Relaxed surfaces of Ta7Mo5 (P4/mmm)

Miller indices refer to the conventional cell with roughly a = 3.2 Å, c = 19.4 Å. A slab's termination, or an adsorbate's site, needn't be the most stable one. Unless it was free, the lattice is the bulk crystal's, which may come from another functional.

A (110) slab (20 Mo and 28 Ta atoms), relaxed in r2SCAN:
48
Lattice="4.5622 0 0 0 19.431 0 0 0 21.7433" pbc="T T F"
Mo 2.281 1.63 7.485
Ta 0 3.135 7.532
Ta 2.281 4.983 7.525
Mo 0 6.489 7.484
Mo 0 9.715 7.478
Mo 0 12.942 7.484
Ta 2.281 14.448 7.525
Ta 0 16.296 7.532
Mo 2.281 17.801 7.485
Ta 0 0 7.569
Ta 2.281 8.126 7.565
Ta 2.281 11.305 7.565
Ta 2.281 0 9.716
Mo 0 1.624 9.726
Ta 2.281 3.182 9.714
Ta 0 4.931 9.715
Mo 2.281 6.488 9.724
Ta 0 8.115 9.718
Mo 2.281 9.715 9.732
Ta 0 11.316 9.718
Mo 2.281 12.943 9.724
Ta 0 14.5 9.715
Ta 2.281 16.249 9.714
Mo 0 17.807 9.726
Ta 0 0 12.028
Mo 2.281 1.624 12.017
Ta 0 3.182 12.029
Ta 2.281 4.931 12.029
Mo 0 6.488 12.019
Ta 2.281 8.115 12.026
Mo 0 9.715 12.012
Ta 2.281 11.316 12.026
Mo 0 12.943 12.019
Ta 2.281 14.5 12.029
Ta 0 16.249 12.029
Mo 2.281 17.807 12.017
Ta 2.281 0 14.174
Ta 2.281 3.135 14.212
Ta 0 4.983 14.218
Ta 0 8.126 14.179
Ta 0 11.305 14.179
Ta 0 14.448 14.218
Ta 2.281 16.296 14.212
Mo 0 1.63 14.258
Mo 2.281 6.489 14.259
Mo 2.281 9.715 14.265
Mo 2.281 12.942 14.259
Mo 0 17.801 14.258

A (110) slab with H added as an adsorbate (1 H, 40 Mo and 56 Ta atoms), relaxed in r2SCAN with the first 48 atoms held:
97
Lattice="9.1244 0 0 0 19.431 0 0 0 21.7433" pbc="T T F"
Mo 2.281 1.63 6.235
Mo 6.843 1.63 6.235
Mo 0 6.489 6.234
Mo 4.562 6.489 6.234
Mo 0 9.715 6.228
Mo 4.562 9.715 6.228
Mo 0 12.942 6.234
Mo 4.562 12.942 6.234
Mo 2.281 17.801 6.235
Mo 6.843 17.801 6.235
Ta 0 0 6.319
Ta 4.562 0 6.319
Ta 0 3.135 6.282
Ta 4.562 3.135 6.282
Ta 2.281 4.983 6.275
Ta 6.843 4.983 6.275
Ta 2.281 8.126 6.315
Ta 6.843 8.126 6.315
Ta 2.281 11.305 6.315
Ta 6.843 11.305 6.315
Ta 2.281 14.448 6.275
Ta 6.843 14.448 6.275
Ta 0 16.296 6.282
Ta 4.562 16.296 6.282
Ta 2.281 0 8.466
Ta 6.843 0 8.466
Mo 0 1.624 8.476
Mo 4.562 1.624 8.476
Ta 2.281 3.182 8.464
Ta 6.843 3.182 8.464
Ta 0 4.931 8.465
Ta 4.562 4.931 8.465
Mo 2.281 6.488 8.474
Mo 6.843 6.488 8.474
Ta 0 8.115 8.468
Ta 4.562 8.115 8.468
Mo 2.281 9.715 8.482
Mo 6.843 9.715 8.482
Ta 0 11.316 8.468
Ta 4.562 11.316 8.468
Mo 2.281 12.943 8.474
Mo 6.843 12.943 8.474
Ta 0 14.5 8.465
Ta 4.562 14.5 8.465
Ta 2.281 16.249 8.464
Ta 6.843 16.249 8.464
Mo 0 17.807 8.476
Mo 4.562 17.807 8.476
Ta 0.002 0.002 10.778
Ta 4.559 0.001 10.777
Mo 2.28 1.625 10.767
Mo 6.84 1.624 10.767
Ta 4.561 3.178 10.782
Ta 9.12 3.18 10.781
Ta 2.285 4.935 10.783
Ta 6.838 4.932 10.775
Mo 0.001 6.484 10.774
Mo 4.562 6.492 10.772
Ta 2.286 8.116 10.771
Ta 6.844 8.115 10.776
Mo 0.004 9.712 10.763
Mo 4.564 9.717 10.762
Ta 2.284 11.315 10.778
Ta 6.846 11.314 10.778
Mo 0.002 12.942 10.769
Mo 4.563 12.944 10.77
Ta 2.282 14.498 10.78
Ta 6.844 14.497 10.78
Ta 0.001 16.251 10.781
Ta 4.562 16.253 10.781
Mo 2.281 17.808 10.769
Mo 6.844 17.808 10.768
Ta 2.283 0.011 12.928
Ta 6.843 -0.002 12.926
Ta 4.563 8.134 12.935
Ta 9.122 8.118 12.932
Ta 0.008 11.295 12.93
Ta 4.56 11.304 12.932
Mo 4.555 1.632 13.015
Mo 9.118 1.626 13.009
Ta 2.28 3.146 12.987
Ta 6.84 3.13 12.97
Ta 4.603 4.983 12.965
Ta 9.101 4.973 12.966
Mo 2.295 6.483 13.047
Mo 6.836 6.497 13.023
Mo 2.291 9.695 13.015
Mo 6.852 9.714 13.014
Mo 2.284 12.941 13.011
Mo 6.847 12.941 13.009
Ta 0 14.444 12.964
Ta 4.564 14.448 12.966
Ta 2.282 16.298 12.962
Ta 6.845 16.298 12.961
Mo 0 17.802 13.01
Mo 4.559 17.804 13.008
H 1.71 4.862 14.008

A (110) slab with H added as an adsorbate (1 H, 40 Mo and 56 Ta atoms), relaxed in r2SCAN with the first 48 atoms held:
97
Lattice="9.1244 0 0 0 19.431 0 0 0 21.7433" pbc="T T F"
Mo 2.281 1.63 6.235
Mo 6.843 1.63 6.235
Mo 0 6.489 6.234
Mo 4.562 6.489 6.234
Mo 0 9.715 6.228
Mo 4.562 9.715 6.228
Mo 0 12.942 6.234
Mo 4.562 12.942 6.234
Mo 2.281 17.801 6.235
Mo 6.843 17.801 6.235
Ta 0 0 6.319
Ta 4.562 0 6.319
Ta 0 3.135 6.282
Ta 4.562 3.135 6.282
Ta 2.281 4.983 6.275
Ta 6.843 4.983 6.275
Ta 2.281 8.126 6.315
Ta 6.843 8.126 6.315
Ta 2.281 11.305 6.315
Ta 6.843 11.305 6.315
Ta 2.281 14.448 6.275
Ta 6.843 14.448 6.275
Ta 0 16.296 6.282
Ta 4.562 16.296 6.282
Ta 2.281 0 8.466
Ta 6.843 0 8.466
Mo 0 1.624 8.476
Mo 4.562 1.624 8.476
Ta 2.281 3.182 8.464
Ta 6.843 3.182 8.464
Ta 0 4.931 8.465
Ta 4.562 4.931 8.465
Mo 2.281 6.488 8.474
Mo 6.843 6.488 8.474
Ta 0 8.115 8.468
Ta 4.562 8.115 8.468
Mo 2.281 9.715 8.482
Mo 6.843 9.715 8.482
Ta 0 11.316 8.468
Ta 4.562 11.316 8.468
Mo 2.281 12.943 8.474
Mo 6.843 12.943 8.474
Ta 0 14.5 8.465
Ta 4.562 14.5 8.465
Ta 2.281 16.249 8.464
Ta 6.843 16.249 8.464
Mo 0 17.807 8.476
Mo 4.562 17.807 8.476
Ta 0 0 10.778
Ta 4.563 0 10.777
Mo 2.281 1.623 10.767
Mo 6.844 1.623 10.767
Ta -0.001 3.179 10.78
Ta 4.562 3.18 10.779
Ta 2.279 4.935 10.778
Ta 6.844 4.931 10.777
Mo 4.564 6.488 10.768
Mo 9.12 6.485 10.765
Ta 2.282 8.118 10.781
Ta 6.843 8.113 10.778
Mo 4.57 9.715 10.764
Mo 9.119 9.715 10.779
Ta 2.282 11.313 10.781
Ta 6.843 11.318 10.778
Mo 4.564 12.943 10.768
Mo 9.12 12.946 10.765
Ta 2.279 14.496 10.778
Ta 6.844 14.5 10.777
Ta -0.001 16.252 10.78
Ta 4.562 16.251 10.779
Mo 2.281 17.808 10.767
Mo 6.844 17.808 10.767
Ta 2.282 0 12.924
Ta 6.842 0 12.925
Ta 4.567 8.121 12.936
Ta 4.567 11.31 12.936
Mo 0.001 1.628 13.007
Mo 4.562 1.631 13.007
Ta 2.278 3.136 12.961
Ta 6.845 3.136 12.961
Ta 4.555 4.978 12.96
Ta 9.12 4.99 12.963
Mo 2.288 6.493 13.008
Mo 6.846 6.48 13.013
Ta 9.105 8.126 12.956
Mo 2.297 9.715 13.002
Mo 6.798 9.715 13.014
Ta 9.105 11.305 12.956
Mo 2.288 12.938 13.008
Mo 6.846 12.951 13.013
Ta 9.12 14.441 12.963
Ta 4.555 14.453 12.96
Ta 2.278 16.295 12.961
Ta 6.845 16.295 12.961
Mo 0.001 17.803 13.007
Mo 4.562 17.799 13.007
H 0.682 9.715 14.051

A (110) slab with H added as an adsorbate (1 H, 40 Mo and 56 Ta atoms), relaxed in r2SCAN with the first 48 atoms held:
97
Lattice="9.1244 0 0 0 19.431 0 0 0 21.7433" pbc="T T F"
Mo 2.281 1.63 6.235
Mo 6.843 1.63 6.235
Mo 0 6.489 6.234
Mo 4.562 6.489 6.234
Mo 0 9.715 6.228
Mo 4.562 9.715 6.228
Mo 0 12.942 6.234
Mo 4.562 12.942 6.234
Mo 2.281 17.801 6.235
Mo 6.843 17.801 6.235
Ta 0 0 6.319
Ta 4.562 0 6.319
Ta 0 3.135 6.282
Ta 4.562 3.135 6.282
Ta 2.281 4.983 6.275
Ta 6.843 4.983 6.275
Ta 2.281 8.126 6.315
Ta 6.843 8.126 6.315
Ta 2.281 11.305 6.315
Ta 6.843 11.305 6.315
Ta 2.281 14.448 6.275
Ta 6.843 14.448 6.275
Ta 0 16.296 6.282
Ta 4.562 16.296 6.282
Ta 2.281 0 8.466
Ta 6.843 0 8.466
Mo 0 1.624 8.476
Mo 4.562 1.624 8.476
Ta 2.281 3.182 8.464
Ta 6.843 3.182 8.464
Ta 0 4.931 8.465
Ta 4.562 4.931 8.465
Mo 2.281 6.488 8.474
Mo 6.843 6.488 8.474
Ta 0 8.115 8.468
Ta 4.562 8.115 8.468
Mo 2.281 9.715 8.482
Mo 6.843 9.715 8.482
Ta 0 11.316 8.468
Ta 4.562 11.316 8.468
Mo 2.281 12.943 8.474
Mo 6.843 12.943 8.474
Ta 0 14.5 8.465
Ta 4.562 14.5 8.465
Ta 2.281 16.249 8.464
Ta 6.843 16.249 8.464
Mo 0 17.807 8.476
Mo 4.562 17.807 8.476
Ta 0.001 0.001 10.777
Ta 4.562 0 10.778
Mo 2.282 1.624 10.768
Mo 6.845 1.625 10.767
Ta 0.001 3.18 10.779
Ta 4.562 3.179 10.779
Ta 2.281 4.932 10.775
Ta 6.842 4.933 10.779
Mo 4.559 6.485 10.774
Mo 9.12 6.488 10.773
Ta 2.279 8.115 10.783
Ta 6.836 8.115 10.77
Mo 4.559 9.716 10.768
Mo 9.119 9.712 10.768
Ta 2.282 11.315 10.773
Ta 6.843 11.315 10.776
Mo 0.003 12.941 10.768
Mo 4.564 12.945 10.768
Ta 2.282 14.498 10.78
Ta 6.845 14.498 10.779
Ta 0.001 16.252 10.78
Ta 4.562 16.252 10.781
Mo 2.281 17.808 10.769
Mo 6.844 17.808 10.768
Ta 2.281 0.002 12.926
Ta 6.846 0.002 12.924
Ta 4.598 8.127 12.926
Ta 9.08 8.123 12.935
Ta 0.001 11.298 12.931
Ta 4.558 11.31 12.933
Mo 0.004 1.637 13.008
Mo 4.561 1.63 13.008
Ta 2.287 3.147 12.966
Ta 6.846 3.136 12.964
Ta 4.557 4.973 12.967
Ta 9.121 4.978 12.968
Mo 2.277 6.477 13.043
Mo 6.835 6.477 13.021
Mo 2.281 9.709 13.048
Mo 6.835 9.723 13.027
Mo 2.292 12.923 13.008
Mo 6.85 12.945 13.007
Ta 0.004 14.441 12.963
Ta 4.559 14.448 12.965
Ta 2.28 16.298 12.964
Ta 6.846 16.297 12.961
Mo 4.563 17.802 13.007
Mo 9.123 17.804 13.006
H 1.692 8.108 13.999

A (106) slab (20 Mo and 28 Ta atoms), relaxed in r2SCAN:
48
Lattice="3.226 0 0 0 27.4264 0 0 0 21.8754" pbc="T T F"
Mo 0 2.315 7.548
Ta 1.613 9.094 7.511
Mo 1.613 13.767 7.537
Ta 0 20.53 7.523
Mo 0 25.212 7.539
Ta 1.613 0.05 7.615
Ta 1.613 4.57 7.632
Mo 0 6.932 7.578
Ta 0 11.561 7.599
Ta 0 16.011 7.63
Mo 1.613 18.37 7.576
Ta 1.613 22.996 7.607
Ta 1.613 6.873 9.741
Ta 0 18.305 9.746
Mo 0 0.05 9.795
Ta 1.613 2.315 9.791
Mo 0 4.592 9.792
Ta 0 9.244 9.812
Mo 1.613 11.499 9.771
Ta 0 13.761 9.8
Mo 1.613 16.035 9.795
Ta 1.613 20.676 9.82
Mo 0 22.943 9.772
Ta 1.613 25.211 9.791
Ta 1.613 0.045 12.084
Mo 0 2.314 12.104
Ta 1.613 4.58 12.055
Ta 0 6.951 12.129
Mo 1.613 9.221 12.081
Ta 0 11.495 12.075
Mo 1.613 13.757 12.104
Ta 0 16.012 12.063
Ta 1.613 18.383 12.134
Mo 0 20.664 12.083
Ta 1.613 22.941 12.084
Mo 0 25.206 12.081
Ta 0 9.245 14.246
Ta 1.613 20.686 14.243
Mo 0 0.044 14.337
Ta 1.613 2.26 14.269
Mo 1.613 6.887 14.3
Mo 1.613 11.489 14.338
Ta 0 13.695 14.277
Mo 0 18.324 14.297
Mo 0 22.941 14.327
Ta 1.613 25.206 14.261
Ta 0 4.726 14.352
Ta 1.613 16.162 14.364

A (106) slab with H added as an adsorbate (1 H, 40 Mo and 56 Ta atoms), relaxed in r2SCAN with the first 48 atoms held:
97
Lattice="6.4519 0 0 0 27.4264 0 0 0 21.8754" pbc="T T F"
Mo 0 2.315 6.298
Mo 3.226 2.315 6.298
Mo 0 6.932 6.328
Mo 3.226 6.932 6.328
Ta 1.613 9.094 6.261
Ta 4.839 9.094 6.261
Ta 0 11.561 6.349
Ta 3.226 11.561 6.349
Mo 1.613 13.767 6.287
Mo 4.839 13.767 6.287
Mo 1.613 18.37 6.326
Mo 4.839 18.37 6.326
Ta 0 20.53 6.273
Ta 3.226 20.53 6.273
Mo 0 25.212 6.289
Mo 3.226 25.212 6.289
Ta 1.613 0.05 6.365
Ta 4.839 0.05 6.365
Ta 1.613 4.57 6.382
Ta 4.839 4.57 6.382
Ta 0 16.011 6.38
Ta 3.226 16.011 6.38
Ta 1.613 22.996 6.357
Ta 4.839 22.996 6.357
Mo 0 0.05 8.545
Mo 3.226 0.05 8.545
Ta 1.613 2.315 8.541
Ta 4.839 2.315 8.541
Mo 0 4.592 8.542
Mo 3.226 4.592 8.542
Ta 1.613 6.873 8.491
Ta 4.839 6.873 8.491
Mo 1.613 11.499 8.521
Mo 4.839 11.499 8.521
Mo 1.613 16.035 8.545
Mo 4.839 16.035 8.545
Ta 0 18.305 8.496
Ta 3.226 18.305 8.496
Mo 0 22.943 8.522
Mo 3.226 22.943 8.522
Ta 1.613 25.211 8.541
Ta 4.839 25.211 8.541
Ta 0 9.244 8.562
Ta 3.226 9.244 8.562
Ta 0 13.761 8.55
Ta 3.226 13.761 8.55
Ta 1.613 20.676 8.57
Ta 4.839 20.676 8.57
Ta 1.613 0.038 10.83
Ta 4.839 0.04 10.832
Mo 0 2.315 10.849
Mo 3.225 2.315 10.849
Ta 1.613 4.596 10.809
Ta 4.839 4.592 10.798
Mo 1.613 9.229 10.825
Mo 4.839 9.229 10.826
Ta 0 11.504 10.818
Ta 3.225 11.504 10.818
Mo 1.613 13.762 10.848
Mo 4.839 13.761 10.849
Ta 0 16.017 10.81
Ta 3.226 16.017 10.81
Mo 0 20.664 10.827
Mo 3.226 20.664 10.827
Ta 1.613 22.941 10.827
Ta 4.839 22.941 10.826
Mo 0 25.203 10.822
Mo 3.225 25.203 10.822
Ta 3.23 6.966 10.877
Ta 6.448 6.966 10.877
Ta 1.613 18.385 10.874
Ta 4.839 18.385 10.875
Ta 1.612 2.262 13.016
Ta 4.838 2.254 13.006
Mo 1.613 6.975 13.049
Ta 0.001 9.265 13.006
Ta 3.224 9.265 13.006
Ta 3.227 13.697 13.031
Ta 6.45 13.697 13.031
Ta 1.613 20.679 12.987
Ta 4.838 20.679 12.985
Ta 1.612 25.195 13.009
Ta 4.838 25.195 13.007
Mo 3.226 0.031 13.077
Mo 6.451 0.031 13.077
Ta 3.231 4.744 13.114
Ta 6.446 4.744 13.114
Mo 4.839 6.926 13.067
Mo 1.612 11.511 13.087
Mo 4.838 11.502 13.083
Ta 1.613 16.174 13.11
Ta 4.839 16.18 13.114
Mo 0.002 18.33 13.055
Mo 3.224 18.33 13.055
Mo 3.228 22.95 13.075
Mo 6.449 22.95 13.074
H 1.612 3.959 14.108

A (106) slab with H added as an adsorbate (1 H, 40 Mo and 56 Ta atoms), relaxed in r2SCAN with the first 48 atoms held:
97
Lattice="6.4519 0 0 0 27.4264 0 0 0 21.8754" pbc="T T F"
Mo 0 2.315 6.298
Mo 3.226 2.315 6.298
Mo 0 6.932 6.328
Mo 3.226 6.932 6.328
Ta 1.613 9.094 6.261
Ta 4.839 9.094 6.261
Ta 0 11.561 6.349
Ta 3.226 11.561 6.349
Mo 1.613 13.767 6.287
Mo 4.839 13.767 6.287
Mo 1.613 18.37 6.326
Mo 4.839 18.37 6.326
Ta 0 20.53 6.273
Ta 3.226 20.53 6.273
Mo 0 25.212 6.289
Mo 3.226 25.212 6.289
Ta 1.613 0.05 6.365
Ta 4.839 0.05 6.365
Ta 1.613 4.57 6.382
Ta 4.839 4.57 6.382
Ta 0 16.011 6.38
Ta 3.226 16.011 6.38
Ta 1.613 22.996 6.357
Ta 4.839 22.996 6.357
Mo 0 0.05 8.545
Mo 3.226 0.05 8.545
Ta 1.613 2.315 8.541
Ta 4.839 2.315 8.541
Mo 0 4.592 8.542
Mo 3.226 4.592 8.542
Ta 1.613 6.873 8.491
Ta 4.839 6.873 8.491
Mo 1.613 11.499 8.521
Mo 4.839 11.499 8.521
Mo 1.613 16.035 8.545
Mo 4.839 16.035 8.545
Ta 0 18.305 8.496
Ta 3.226 18.305 8.496
Mo 0 22.943 8.522
Mo 3.226 22.943 8.522
Ta 1.613 25.211 8.541
Ta 4.839 25.211 8.541
Ta 0 9.244 8.562
Ta 3.226 9.244 8.562
Ta 0 13.761 8.55
Ta 3.226 13.761 8.55
Ta 1.613 20.676 8.57
Ta 4.839 20.676 8.57
Ta 1.616 0.039 10.837
Ta 4.836 0.039 10.837
Mo 3.226 2.313 10.847
Ta 1.615 4.595 10.804
Ta 4.837 4.595 10.804
Mo 1.612 9.229 10.826
Mo 4.84 9.229 10.826
Ta 0 11.5 10.823
Ta 3.226 11.499 10.822
Ta 0 16.015 10.812
Ta 3.226 16.015 10.812
Mo 0 20.66 10.828
Mo 3.226 20.661 10.829
Ta 1.612 22.937 10.825
Ta 4.84 22.937 10.825
Mo 0 25.201 10.822
Mo 3.226 25.201 10.822
Mo 0 2.312 10.861
Ta 0 6.97 10.868
Ta 3.226 6.968 10.87
Mo 1.613 13.759 10.85
Mo 4.839 13.759 10.85
Ta 1.613 18.383 10.876
Ta 4.839 18.383 10.876
Ta 1.619 2.259 13.025
Ta 4.833 2.259 13.025
Ta 0 9.252 13.007
Ta 3.226 9.25 13.005
Ta 0 13.693 13.035
Ta 3.226 13.691 13.033
Ta 1.612 20.674 12.988
Ta 4.84 20.674 12.988
Ta 1.618 25.18 13.012
Ta 4.834 25.18 13.012
Mo 3.226 0.031 13.087
Ta 0 4.774 13.094
Ta 3.226 4.778 13.107
Mo 1.615 6.934 13.067
Mo 4.837 6.934 13.067
Mo 1.614 11.503 13.088
Mo 4.838 11.503 13.088
Ta 1.613 16.173 13.115
Ta 4.839 16.173 13.115
Mo 0 18.327 13.057
Mo 3.226 18.324 13.059
Mo 0 22.939 13.078
Mo 3.226 22.949 13.075
Mo 0 27.407 13.075
H 0 3.003 14.047

A (106) slab with H added as an adsorbate (1 H, 40 Mo and 56 Ta atoms), relaxed in r2SCAN with the first 48 atoms held:
97
Lattice="6.4519 0 0 0 27.4264 0 0 0 21.8754" pbc="T T F"
Mo 0 2.315 6.298
Mo 3.226 2.315 6.298
Mo 0 6.932 6.328
Mo 3.226 6.932 6.328
Ta 1.613 9.094 6.261
Ta 4.839 9.094 6.261
Ta 0 11.561 6.349
Ta 3.226 11.561 6.349
Mo 1.613 13.767 6.287
Mo 4.839 13.767 6.287
Mo 1.613 18.37 6.326
Mo 4.839 18.37 6.326
Ta 0 20.53 6.273
Ta 3.226 20.53 6.273
Mo 0 25.212 6.289
Mo 3.226 25.212 6.289
Ta 1.613 0.05 6.365
Ta 4.839 0.05 6.365
Ta 1.613 4.57 6.382
Ta 4.839 4.57 6.382
Ta 0 16.011 6.38
Ta 3.226 16.011 6.38
Ta 1.613 22.996 6.357
Ta 4.839 22.996 6.357
Mo 0 0.05 8.545
Mo 3.226 0.05 8.545
Ta 1.613 2.315 8.541
Ta 4.839 2.315 8.541
Mo 0 4.592 8.542
Mo 3.226 4.592 8.542
Ta 1.613 6.873 8.491
Ta 4.839 6.873 8.491
Mo 1.613 11.499 8.521
Mo 4.839 11.499 8.521
Mo 1.613 16.035 8.545
Mo 4.839 16.035 8.545
Ta 0 18.305 8.496
Ta 3.226 18.305 8.496
Mo 0 22.943 8.522
Mo 3.226 22.943 8.522
Ta 1.613 25.211 8.541
Ta 4.839 25.211 8.541
Ta 0 9.244 8.562
Ta 3.226 9.244 8.562
Ta 0 13.761 8.55
Ta 3.226 13.761 8.55
Ta 1.613 20.676 8.57
Ta 4.839 20.676 8.57
Ta 1.613 0.048 10.833
Ta 4.839 0.048 10.833
Mo 0 2.318 10.846
Mo 3.226 2.318 10.846
Ta 1.613 4.587 10.801
Ta 4.839 4.587 10.801
Mo 1.613 9.218 10.826
Mo 4.839 9.218 10.826
Ta 0 11.488 10.818
Ta 3.226 11.493 10.823
Ta 0 16.006 10.837
Ta 3.226 16.006 10.802
Mo 0 20.674 10.829
Mo 3.226 20.669 10.829
Ta 1.612 22.95 10.825
Ta 4.84 22.95 10.825
Mo 0 25.21 10.824
Mo 3.226 25.209 10.823
Ta 0 6.953 10.87
Ta 3.226 6.955 10.871
Mo 1.614 13.753 10.853
Mo 4.838 13.753 10.853
Ta 1.612 18.382 10.884
Ta 4.84 18.382 10.884
Ta 1.613 2.27 13.015
Ta 4.839 2.27 13.015
Ta 0 9.233 13
Ta 3.226 9.239 13.002
Ta 0 13.642 13.026
Ta 3.226 13.685 13.032
Mo 3.226 18.337 13.038
Mo 0 18.366 13.048
Ta 1.616 20.698 12.99
Ta 4.836 20.698 12.99
Ta 1.613 25.207 13.011
Ta 4.839 25.207 13.011
Mo 0 0.051 13.08
Mo 3.226 0.05 13.08
Ta 0 4.742 13.103
Ta 3.226 4.74 13.104
Mo 1.613 6.894 13.061
Mo 4.839 6.894 13.061
Mo 1.615 11.479 13.089
Mo 4.837 11.479 13.089
Ta 1.627 16.155 13.144
Ta 4.825 16.155 13.144
Mo 0 22.966 13.076
Mo 3.226 22.963 13.072
H 0 16.816 14.208
